Relaxed structures from a DFT study of interstitial H at the coincidence interface of B20 CoSi(001) with N-terminated TiN(111)

They can include metastable forms and reference structures, such as a clean host or a free molecule. Learned potentials proposed many of the starting structures, and made any amorphous part.

A periodic cell (Co72HN60Si72Ti45), relaxed in r2SCAN with the first 54 atoms held:
250
Lattice="8.7644 0 0 -4.3822 13.1466 0 0.7467 -0.1852 22.2947" pbc="T T T"
Ti 0.09 1.75 17.892
Ti 5.977 6.956 17.897
Ti 0.124 12.297 17.925
Ti 6.015 1.684 18.019
Ti 1.597 4.384 18.033
Ti 4.493 4.379 17.973
Ti 3.064 6.923 18.027
Ti 3.074 1.722 18.06
Ti 7.395 4.309 18.058
Ti 0.034 7.047 18.051
Ti 1.582 9.596 18.06
Ti 4.477 9.56 18.067
Ti -1.312 9.662 18.142
Ti -2.784 12.291 18.069
Ti 3.059 12.15 18.187
N 5.948 5.239 18.941
N 3.077 0.031 19.008
N 5.958 -0.015 18.958
N 1.532 2.603 18.969
N 4.574 2.638 19.04
N 7.462 2.602 19.043
N 3.011 5.203 19.038
N 0.084 5.272 19.012
N 8.906 0.105 19.114
N 4.559 7.703 19.064
N -1.406 7.953 19.092
N 0.186 10.664 19.104
N 1.567 7.877 19.211
N 3.033 10.432 19.178
N -2.846 10.471 19.238
Co 2.188 0.262 20.638
Si 5.327 7.133 20.629
Co -2.133 9.058 20.647
Co 2.132 9.245 20.639
Co 6.234 0.248 20.744
Si 5.294 2.733 20.652
Si 1.304 2.799 20.677
Si 0.887 11.247 20.675
Si -0.209 4.94 20.756
Co 2.172 4.979 20.778
Co 6.237 5.01 20.767
Si 1.281 7.085 20.806
Si -3.098 11.272 20.809
Si 8.546 0.301 20.894
Co 7.627 2.656 21.034
Co 3.392 11.308 21.538
Si 4.17 0.264 21.617
Si -0.113 9.065 21.648
Si 4.188 4.735 21.657
Co -0.956 6.961 21.7
Si 4.215 9.076 21.666
Co 3.294 2.582 21.787
Co 3.347 6.999 21.851
Co -1.056 11.274 21.852
Co 0.273 1.767 0.302
Co 4.82 1.873 0.511
Si 5.752 4.077 0.54
Si 1.224 4.101 0.64
Co 0.409 6.202 0.633
Co 4.81 10.547 0.627
Co 0.45 10.61 0.638
Si 1.313 12.82 0.612
Si -3.146 12.87 0.637
Co 4.818 6.245 0.676
Si 5.689 8.431 0.674
Si 1.28 8.492 0.719
Si 7.012 1.868 1.288
Si 2.668 1.844 1.486
Co -0.853 3.954 1.542
Co 3.578 3.996 1.547
Si -1.698 6.202 1.457
Si 2.656 10.672 1.47
Co 3.532 12.78 1.529
Si 2.679 6.237 1.556
Co -0.83 8.381 1.576
Co 3.558 8.413 1.598
Si -1.695 10.615 1.574
Co -0.833 12.782 1.558
Co 1.325 0.547 2.797
Co 5.727 0.554 2.772
Si 0.453 2.654 2.816
Si 4.877 2.663 2.813
Co 1.334 4.9 2.807
Co 5.738 4.896 2.785
Co 1.342 9.33 2.845
Co 5.721 9.308 2.846
Si 0.478 7.056 2.874
Si 4.876 7.054 2.872
Si 0.48 11.467 2.879
Si 4.849 11.456 2.867
Si 7.847 0.497 3.649
Si 3.484 0.484 3.683
Co 2.602 2.704 3.699
Co 6.99 2.703 3.702
Si -0.897 4.856 3.659
Si 3.492 4.853 3.667
Co -1.76 7.106 3.726
Co 2.613 7.114 3.736
Si -0.892 9.254 3.713
Si 3.476 9.276 3.707
Co 2.616 11.507 3.733
Co -1.766 11.496 3.759
Co 0.42 1.796 4.978
Co 4.811 1.794 4.984
Si 1.289 4.041 5.013
Si 5.675 4.025 5.014
Co 0.428 6.194 4.997
Co 4.809 6.184 4.984
Co 0.419 10.597 5.024
Co 4.795 10.59 5.029
Si 1.295 8.449 5.066
Si 5.688 8.442 5.055
Si -3.099 12.806 5.053
Si 1.285 12.804 5.074
Si 2.671 1.829 5.85
Si -1.699 6.244 5.847
Si 2.673 6.242 5.85
Si 7.04 1.84 5.859
Co -0.854 3.991 5.882
Co 3.534 3.966 5.874
Co -0.836 8.403 5.938
Co 3.529 8.403 5.915
Si -1.693 10.632 5.922
Si 2.645 10.647 5.905
Co 3.515 12.749 5.932
Co -0.841 12.743 5.957
Co 1.361 4.917 7.144
Co 5.746 4.885 7.126
Co 1.359 0.512 7.174
Co 5.725 0.517 7.199
Si 0.493 2.68 7.154
Si 0.501 7.103 7.248
Si 4.872 7.063 7.165
Co 1.342 9.346 7.183
Co 5.773 9.298 7.183
Si 4.858 11.45 7.248
Si 4.849 2.625 7.253
Si 0.444 11.431 7.443
Si 3.467 4.804 8.003
Si -0.893 4.866 8.044
Co -1.751 7.057 8.048
Si 7.809 0.424 8.095
Si 3.506 0.476 8.117
Co 2.645 2.686 8.086
Co 6.997 2.744 8.099
Co 2.606 7.098 8.084
Si 3.419 9.2 8.087
Si -0.813 9.217 8.192
Co -1.75 11.423 8.22
Co 2.466 11.528 8.439
Co 0.389 1.838 9.174
Co 4.784 6.114 9.162
Co 4.745 10.527 9.244
Co 0.496 6.154 9.29
Si 1.324 4.04 9.357
Si 5.652 4.032 9.359
Si 5.641 8.373 9.373
Si -3.147 12.848 9.412
Co 4.838 1.804 9.482
Co 0.313 10.453 10
Si 1.228 12.812 10.136
Si 7.108 1.836 10.219
Si 2.742 6.032 10.22
Co 3.621 8.137 10.244
Co -0.735 4.028 10.334
Co -1.074 8.088 10.262
Si 1.25 8.166 10.285
Co -1.082 12.869 10.282
Si 2.333 1.867 10.351
Co 3.571 3.862 10.391
Si 6.728 5.978 10.387
Si 2.754 10.309 10.357
Si -2.019 10.383 10.375
Co 3.637 12.855 10.396
H 0.492 5.78 11.211
N 7.38 2.645 11.793
N 3.01 5.258 11.831
N 1.632 2.473 11.92
N 4.491 2.7 11.855
N 0.017 5.182 11.929
N 1.599 13.019 11.917
N 8.918 -0.051 12.018
N 6.018 5.431 11.973
N 1.534 7.835 12.036
N 4.468 7.931 11.991
N -2.737 10.488 11.985
N 0.164 10.526 11.99
N 3.035 -0.003 12.069
N -1.346 7.88 12.094
N 2.988 10.521 12.062
Ti 7.439 0.837 12.945
Ti 4.515 0.976 12.852
Ti 0.166 3.435 12.909
Ti 3.045 3.519 12.985
Ti 5.941 3.562 12.974
Ti 4.522 6.207 12.966
Ti 3.053 8.745 13.004
Ti 0.095 8.825 12.967
Ti -1.29 11.438 12.997
Ti 4.529 11.406 12.984
Ti 1.579 0.825 13.104
Ti 1.584 6.126 13.138
Ti 5.955 8.751 13.058
Ti 1.558 11.382 13.143
Ti -1.338 6.19 13.158
N 5.96 1.76 14.211
N 4.496 4.406 14.235
N 0.104 1.733 14.268
N 3.073 1.75 14.273
N 1.567 4.336 14.259
N 7.439 4.359 14.252
N 3.02 7.009 14.303
N 5.942 7.035 14.323
N -1.334 9.644 14.346
N 4.494 9.643 14.329
N -2.803 12.227 14.326
N 0.122 12.262 14.334
N 3.057 12.259 14.302
N 0.135 7.006 14.355
N 1.568 9.622 14.36
Ti 7.419 2.651 15.432
Ti 3.055 -0.001 15.505
Ti 5.981 0.034 15.48
Ti 1.587 2.629 15.479
Ti 4.516 2.616 15.467
Ti 0.114 5.21 15.545
Ti 3.046 5.238 15.479
Ti 5.951 5.262 15.48
Ti -1.321 7.911 15.543
Ti 4.463 7.865 15.528
Ti 8.868 -0.046 15.55
Ti 1.565 7.895 15.552
Ti -2.801 10.509 15.567
Ti 0.108 10.497 15.565
Ti 3.057 10.506 15.581
N 1.595 0.863 16.728
N 4.508 0.906 16.709
N 7.424 0.87 16.69
N 0.109 3.497 16.689
N 3.037 3.489 16.705
N 5.971 3.492 16.675
N -1.324 6.127 16.711
N 1.563 6.125 16.742
N 4.481 6.104 16.714
N 1.611 11.391 16.747
N 3.034 8.732 16.802
N 0.108 8.786 16.803
N 5.964 8.776 16.76
N -1.358 11.392 16.765
N 4.499 11.371 16.815

A periodic cell (Co72HN60Si72Ti45), relaxed in r2SCAN with the first 54 atoms held:
250
Lattice="8.7644 0 0 -4.3822 13.1466 0 0.7467 -0.1852 22.2947" pbc="T T T"
Ti 0.09 1.75 17.892
Ti 5.977 6.956 17.897
Ti 0.124 12.297 17.925
Ti 6.015 1.684 18.019
Ti 1.597 4.384 18.033
Ti 4.493 4.379 17.973
Ti 3.064 6.923 18.027
Ti 3.074 1.722 18.06
Ti 7.395 4.309 18.058
Ti 0.034 7.047 18.051
Ti 1.582 9.596 18.06
Ti 4.477 9.56 18.067
Ti -1.312 9.662 18.142
Ti -2.784 12.291 18.069
Ti 3.059 12.15 18.187
N 5.948 5.239 18.941
N 3.077 0.031 19.008
N 5.958 -0.015 18.958
N 1.532 2.603 18.969
N 4.574 2.638 19.04
N 7.462 2.602 19.043
N 3.011 5.203 19.038
N 0.084 5.272 19.012
N 8.906 0.105 19.114
N 4.559 7.703 19.064
N -1.406 7.953 19.092
N 0.186 10.664 19.104
N 1.567 7.877 19.211
N 3.033 10.432 19.178
N -2.846 10.471 19.238
Co 2.188 0.262 20.638
Si 5.327 7.133 20.629
Co -2.133 9.058 20.647
Co 2.132 9.245 20.639
Co 6.234 0.248 20.744
Si 5.294 2.733 20.652
Si 1.304 2.799 20.677
Si 0.887 11.247 20.675
Si -0.209 4.94 20.756
Co 2.172 4.979 20.778
Co 6.237 5.01 20.767
Si 1.281 7.085 20.806
Si -3.098 11.272 20.809
Si 8.546 0.301 20.894
Co 7.627 2.656 21.034
Co 3.392 11.308 21.538
Si 4.17 0.264 21.617
Si -0.113 9.065 21.648
Si 4.188 4.735 21.657
Co -0.956 6.961 21.7
Si 4.215 9.076 21.666
Co 3.294 2.582 21.787
Co 3.347 6.999 21.851
Co -1.056 11.274 21.852
Co 0.274 1.769 0.303
Co 4.821 1.874 0.511
Si 5.754 4.08 0.541
Si 1.226 4.103 0.64
Co 0.41 6.204 0.635
Co 4.81 10.548 0.628
Co 0.451 10.611 0.638
Si 1.314 12.822 0.613
Si -3.145 12.872 0.637
Co 4.818 6.247 0.677
Si 5.689 8.433 0.676
Si 1.28 8.494 0.72
Si 7.014 1.872 1.287
Si 2.671 1.848 1.486
Co -0.852 3.96 1.544
Co 3.579 4.001 1.548
Si -1.697 6.206 1.459
Si 2.657 10.675 1.471
Co 3.533 12.783 1.529
Si 2.68 6.241 1.558
Co -0.83 8.384 1.578
Co 3.558 8.416 1.6
Si -1.694 10.617 1.575
Co -0.831 12.785 1.559
Co 1.327 0.553 2.796
Co 5.73 0.558 2.772
Si 0.456 2.66 2.815
Si 4.881 2.669 2.812
Co 1.336 4.905 2.808
Co 5.741 4.902 2.788
Co 1.344 9.333 2.847
Co 5.723 9.312 2.848
Si 0.479 7.06 2.877
Si 4.877 7.059 2.875
Si 0.483 11.471 2.879
Si 4.851 11.46 2.867
Si 7.85 0.504 3.648
Si 3.488 0.491 3.681
Co 2.606 2.712 3.698
Co 6.993 2.711 3.701
Si -0.894 4.863 3.661
Si 3.496 4.861 3.669
Co -1.759 7.112 3.731
Co 2.614 7.119 3.739
Si -0.891 9.259 3.717
Si 3.477 9.28 3.71
Co 2.619 11.512 3.734
Co -1.763 11.501 3.758
Co 0.424 1.807 4.976
Co 4.817 1.802 4.983
Si 5.68 4.034 5.016
Si 1.294 4.051 5.016
Co 0.43 6.201 5.003
Co 4.812 6.191 4.989
Co 0.42 10.603 5.025
Co 4.798 10.598 5.031
Si -3.095 12.815 5.046
Si 5.689 8.449 5.062
Si 1.293 8.451 5.07
Si 1.288 12.811 5.072
Si 2.681 1.842 5.846
Si 7.046 1.851 5.857
Co -0.85 4.002 5.886
Co 3.54 3.977 5.877
Si 2.673 6.249 5.855
Si -1.696 6.252 5.853
Co -0.837 8.409 5.946
Co 3.53 8.407 5.918
Si -1.692 10.638 5.922
Si 2.647 10.652 5.907
Co 3.519 12.759 5.93
Co -0.836 12.749 5.955
Co 5.754 4.893 7.132
Co 1.368 0.535 7.159
Co 5.733 0.528 7.194
Si 0.502 2.699 7.152
Co 1.366 4.926 7.153
Si 4.872 7.067 7.174
Co 5.765 9.315 7.195
Co 1.337 9.35 7.181
Si 4.863 11.467 7.241
Si 4.858 2.637 7.254
Si 0.496 7.104 7.274
Si 0.445 11.439 7.443
Si 3.478 4.814 8.008
Si 7.818 0.443 8.085
Si 3.527 0.49 8.111
Co 2.653 2.7 8.088
Co 7.007 2.761 8.101
Si -0.88 4.876 8.056
Co -1.752 7.06 8.055
Co 2.605 7.096 8.093
Si 3.404 9.197 8.085
Si -0.814 9.228 8.195
Co -1.748 11.432 8.225
Co 2.466 11.529 8.427
Co 0.403 1.866 9.171
Co 4.797 6.119 9.177
Co 4.74 10.519 9.24
Co 0.493 6.159 9.329
Si 5.67 4.045 9.365
Si 1.34 4.059 9.38
Si 5.639 8.365 9.376
Si -3.08 12.931 9.363
Co 4.858 1.815 9.483
Co 0.319 10.468 10.005
Si 7.127 1.855 10.219
Si 2.73 6.031 10.227
Co 3.617 8.136 10.246
Si 1.259 12.827 10.151
Co -1.075 8.114 10.262
Si 1.237 8.164 10.287
Co -1.061 12.893 10.285
Co 3.703 12.878 10.342
Si 2.352 1.896 10.364
Co 3.589 3.876 10.393
Co -0.683 4.066 10.386
Si 6.781 5.991 10.395
Si 2.719 10.282 10.356
Si -2.022 10.369 10.381
H 4.444 11.392 10.466
N 7.377 2.647 11.797
N 3.025 5.246 11.825
N 1.635 2.464 11.93
N 4.489 2.694 11.858
N 0.052 5.17 11.947
N 1.591 13.024 11.938
N 8.908 -0.053 12.038
N 6.019 5.429 11.963
N 1.535 7.847 12.03
N 4.468 7.929 11.991
N -2.727 10.489 12.001
N 0.162 10.526 11.992
N 3.031 -0.003 12.074
N -1.351 7.884 12.094
N 2.983 10.513 12.063
Ti 4.514 0.971 12.861
Ti 0.148 3.477 12.886
Ti 7.444 0.837 12.951
Ti 3.039 3.511 12.981
Ti 5.933 3.562 12.973
Ti 1.511 6.086 13.012
Ti 4.519 6.202 12.979
Ti 3.051 8.739 13.002
Ti 0.089 8.821 12.973
Ti -1.29 11.438 12.998
Ti 4.521 11.408 13.027
Ti 1.58 0.829 13.107
Ti -1.315 6.169 13.124
Ti 5.951 8.751 13.053
Ti 1.559 11.381 13.137
N 5.957 1.759 14.216
N 1.566 4.338 14.25
N 4.493 4.405 14.232
N 0.1 1.728 14.28
N 3.07 1.749 14.278
N 7.428 4.35 14.261
N 0.134 6.994 14.336
N 3.013 6.997 14.289
N 5.948 7.025 14.316
N -1.333 9.641 14.349
N 4.492 9.635 14.33
N -2.803 12.228 14.336
N 0.121 12.257 14.34
N 3.054 12.255 14.31
N 1.567 9.618 14.363
Ti 7.418 2.643 15.44
Ti 3.051 -0.005 15.508
Ti 5.982 0.03 15.481
Ti 1.58 2.616 15.486
Ti 4.51 2.62 15.468
Ti 0.115 5.208 15.536
Ti 3.045 5.247 15.466
Ti 5.947 5.264 15.481
Ti -1.327 7.898 15.537
Ti 1.571 7.877 15.539
Ti 4.473 7.874 15.535
Ti 8.866 -0.054 15.562
Ti -2.799 10.498 15.571
Ti 0.108 10.492 15.568
Ti 3.054 10.493 15.586
N 1.594 0.861 16.731
N 4.507 0.905 16.709
N 7.422 0.866 16.694
N 0.108 3.498 16.688
N 3.033 3.491 16.701
N 5.97 3.492 16.675
N -1.323 6.125 16.71
N 1.562 6.124 16.736
N 4.478 6.101 16.708
N 1.609 11.387 16.748
N 3.031 8.726 16.8
N 0.109 8.78 16.797
N 5.965 8.771 16.763
N -1.356 11.388 16.767
N 4.499 11.365 16.818

A periodic cell (Co72HN60Si72Ti45), relaxed in r2SCAN with the first 54 atoms held:
250
Lattice="8.7644 0 0 -4.3822 13.1466 0 0.7467 -0.1852 22.2947" pbc="T T T"
Ti 0.09 1.75 17.892
Ti 5.977 6.956 17.897
Ti 0.124 12.297 17.925
Ti 6.015 1.684 18.019
Ti 1.597 4.384 18.033
Ti 4.493 4.379 17.973
Ti 3.064 6.923 18.027
Ti 3.074 1.722 18.06
Ti 7.395 4.309 18.058
Ti 0.034 7.047 18.051
Ti 1.582 9.596 18.06
Ti 4.477 9.56 18.067
Ti -1.312 9.662 18.142
Ti -2.784 12.291 18.069
Ti 3.059 12.15 18.187
N 5.948 5.239 18.941
N 3.077 0.031 19.008
N 5.958 -0.015 18.958
N 1.532 2.603 18.969
N 4.574 2.638 19.04
N 7.462 2.602 19.043
N 3.011 5.203 19.038
N 0.084 5.272 19.012
N 8.906 0.105 19.114
N 4.559 7.703 19.064
N -1.406 7.953 19.092
N 0.186 10.664 19.104
N 1.567 7.877 19.211
N 3.033 10.432 19.178
N -2.846 10.471 19.238
Co 2.188 0.262 20.638
Si 5.327 7.133 20.629
Co -2.133 9.058 20.647
Co 2.132 9.245 20.639
Co 6.234 0.248 20.744
Si 5.294 2.733 20.652
Si 1.304 2.799 20.677
Si 0.887 11.247 20.675
Si -0.209 4.94 20.756
Co 2.172 4.979 20.778
Co 6.237 5.01 20.767
Si 1.281 7.085 20.806
Si -3.098 11.272 20.809
Si 8.546 0.301 20.894
Co 7.627 2.656 21.034
Co 3.392 11.308 21.538
Si 4.17 0.264 21.617
Si -0.113 9.065 21.648
Si 4.188 4.735 21.657
Co -0.956 6.961 21.7
Si 4.215 9.076 21.666
Co 3.294 2.582 21.787
Co 3.347 6.999 21.851
Co -1.056 11.274 21.852
Co 0.274 1.768 0.302
Co 4.821 1.874 0.511
Si 5.754 4.079 0.54
Si 1.226 4.102 0.64
Co 0.41 6.203 0.634
Co 4.81 10.547 0.628
Co 0.451 10.61 0.638
Si 1.315 12.821 0.613
Si -3.144 12.871 0.637
Co 4.819 6.246 0.676
Si 5.69 8.432 0.675
Si 1.281 8.493 0.72
Si 7.014 1.87 1.288
Si 2.671 1.846 1.486
Co -0.851 3.957 1.544
Co 3.58 3.998 1.547
Si -1.697 6.204 1.458
Si 2.658 10.674 1.471
Co 3.534 12.782 1.53
Si 2.681 6.239 1.557
Co -0.829 8.383 1.577
Co 3.559 8.415 1.599
Si -1.693 10.616 1.574
Co -0.831 12.784 1.559
Co 1.328 0.55 2.797
Co 5.731 0.556 2.773
Si 0.456 2.657 2.817
Si 4.881 2.666 2.813
Co 1.337 4.903 2.808
Co 5.742 4.899 2.786
Co 1.345 9.332 2.846
Co 5.724 9.31 2.846
Si 0.481 7.059 2.875
Si 4.878 7.057 2.872
Si 0.484 11.469 2.879
Si 4.852 11.459 2.867
Si 7.851 0.501 3.65
Si 3.488 0.487 3.683
Co 2.606 2.707 3.699
Co 6.994 2.707 3.703
Si -0.893 4.859 3.661
Si 3.496 4.857 3.668
Co -1.757 7.109 3.727
Co 2.616 7.117 3.738
Si -0.889 9.257 3.714
Si 3.479 9.279 3.708
Co 2.62 11.51 3.733
Co -1.763 11.499 3.758
Co 0.425 1.801 4.979
Co 4.817 1.797 4.984
Si 1.294 4.045 5.016
Si 5.68 4.029 5.014
Co 0.433 6.198 5
Co 4.813 6.188 4.986
Co 0.424 10.6 5.026
Co 4.798 10.594 5.029
Si 5.692 8.446 5.055
Si 1.299 8.452 5.07
Si -3.094 12.811 5.053
Si 1.29 12.808 5.074
Si 2.677 1.834 5.849
Si -1.694 6.248 5.848
Si 7.047 1.846 5.86
Co -0.848 3.997 5.887
Co 3.541 3.971 5.872
Si 2.676 6.248 5.855
Co -0.832 8.405 5.941
Co 3.532 8.408 5.918
Si -1.687 10.636 5.919
Si 2.649 10.652 5.907
Co 3.52 12.755 5.933
Co -0.837 12.747 5.956
Co 1.368 4.919 7.148
Co 5.752 4.889 7.126
Co 1.365 0.52 7.174
Co 5.733 0.522 7.198
Si 4.857 2.629 7.249
Si 0.502 2.689 7.158
Si 4.878 7.07 7.164
Co 5.777 9.307 7.181
Co 1.347 9.351 7.189
Si 4.865 11.459 7.244
Si 0.505 7.103 7.257
Si 0.451 11.436 7.442
Si 3.473 4.809 7.997
Co -1.749 7.056 8.046
Si 7.818 0.437 8.096
Si 3.512 0.479 8.117
Co 2.653 2.692 8.086
Co 7.01 2.757 8.1
Si -0.882 4.879 8.054
Co 2.61 7.115 8.092
Si 3.429 9.211 8.086
Si -0.814 9.222 8.189
Co -1.743 11.428 8.216
Co 2.477 11.537 8.433
Co 0.401 1.85 9.178
Co 4.787 6.117 9.157
Co 4.759 10.535 9.241
Si 5.655 4.032 9.349
Co 0.545 6.144 9.308
Si 1.354 4.041 9.384
Si 5.65 8.379 9.368
Si -3.137 12.857 9.41
Co 4.848 1.806 9.471
Co 0.324 10.443 10.001
Si 1.24 12.823 10.14
Si 7.125 1.86 10.22
Si 2.759 6.029 10.228
Co -1.069 8.091 10.268
Co 3.641 8.145 10.251
Si 1.303 8.234 10.265
Co -1.074 12.866 10.284
Si 2.346 1.869 10.36
Co 3.59 3.856 10.395
Co -0.686 4.092 10.362
Si 6.687 5.965 10.406
Si 2.792 10.347 10.363
Si -2.015 10.4 10.38
Co 3.646 12.865 10.39
H -0.029 6.9 10.541
N 7.372 2.657 11.794
N 3.025 5.248 11.828
N 1.637 2.466 11.927
N 4.488 2.696 11.865
N 1.602 13.022 11.922
N 8.917 -0.05 12.022
N 0.043 5.168 11.962
N 6.007 5.425 11.985
N 1.544 7.859 12.015
N 4.47 7.929 11.998
N -2.735 10.489 11.991
N 0.165 10.529 11.991
N 3.035 -0.001 12.071
N -1.359 7.891 12.113
N 2.992 10.521 12.072
Ti 4.517 0.972 12.863
Ti 0.147 3.477 12.88
Ti 7.443 0.842 12.951
Ti 3.037 3.511 12.985
Ti 5.931 3.559 12.986
Ti 1.515 6.094 13.017
Ti 4.51 6.209 12.991
Ti 3.053 8.742 13.012
Ti 0.092 8.827 12.966
Ti -1.289 11.44 13
Ti 4.531 11.411 12.99
Ti 1.58 0.829 13.105
Ti -1.315 6.166 13.135
Ti 5.951 8.751 13.068
Ti 1.56 11.383 13.144
N 5.958 1.758 14.215
N 1.564 4.341 14.25
N 4.49 4.405 14.239
N 0.101 1.73 14.278
N 3.071 1.749 14.277
N 7.427 4.351 14.266
N 0.135 6.999 14.336
N 3.011 7.001 14.291
N 5.945 7.026 14.325
N -1.332 9.645 14.348
N 4.493 9.64 14.334
N -2.804 12.228 14.331
N 0.123 12.26 14.336
N 3.058 12.259 14.306
N 1.566 9.621 14.36
Ti 7.419 2.644 15.439
Ti 3.053 -0.001 15.507
Ti 5.981 0.034 15.48
Ti 1.58 2.617 15.484
Ti 4.512 2.62 15.471
Ti 0.114 5.208 15.539
Ti 3.044 5.247 15.47
Ti 5.945 5.266 15.487
Ti -1.327 7.902 15.539
Ti 1.57 7.88 15.537
Ti 4.47 7.873 15.542
Ti 8.867 -0.055 15.558
Ti -2.8 10.501 15.57
Ti 0.108 10.494 15.567
Ti 3.056 10.498 15.585
N 1.593 0.861 16.73
N 4.507 0.906 16.71
N 7.423 0.866 16.693
N 0.109 3.497 16.689
N 3.032 3.491 16.701
N 5.97 3.492 16.677
N -1.323 6.126 16.711
N 1.561 6.125 16.737
N 4.477 6.102 16.712
N 1.61 11.388 16.748
N 3.03 8.729 16.8
N 0.109 8.782 16.797
N 5.965 8.774 16.763
N -1.357 11.389 16.766
N 4.499 11.367 16.818
